Relaxed crystal structures

Fe4CoAl (P4/mmm), relaxed in r2SCAN:
{"group": "P4/mmm", "cell": {"a": 2.947, "c": 8.205}, "sites": [["Fe", "2g", 0, 0, 0.329], ["Fe", "2h", 0.5, 0.5, 0.1655], ["Co", "1a", 0, 0, 0], ["Al", "1d", 0.5, 0.5, 0.5]]}
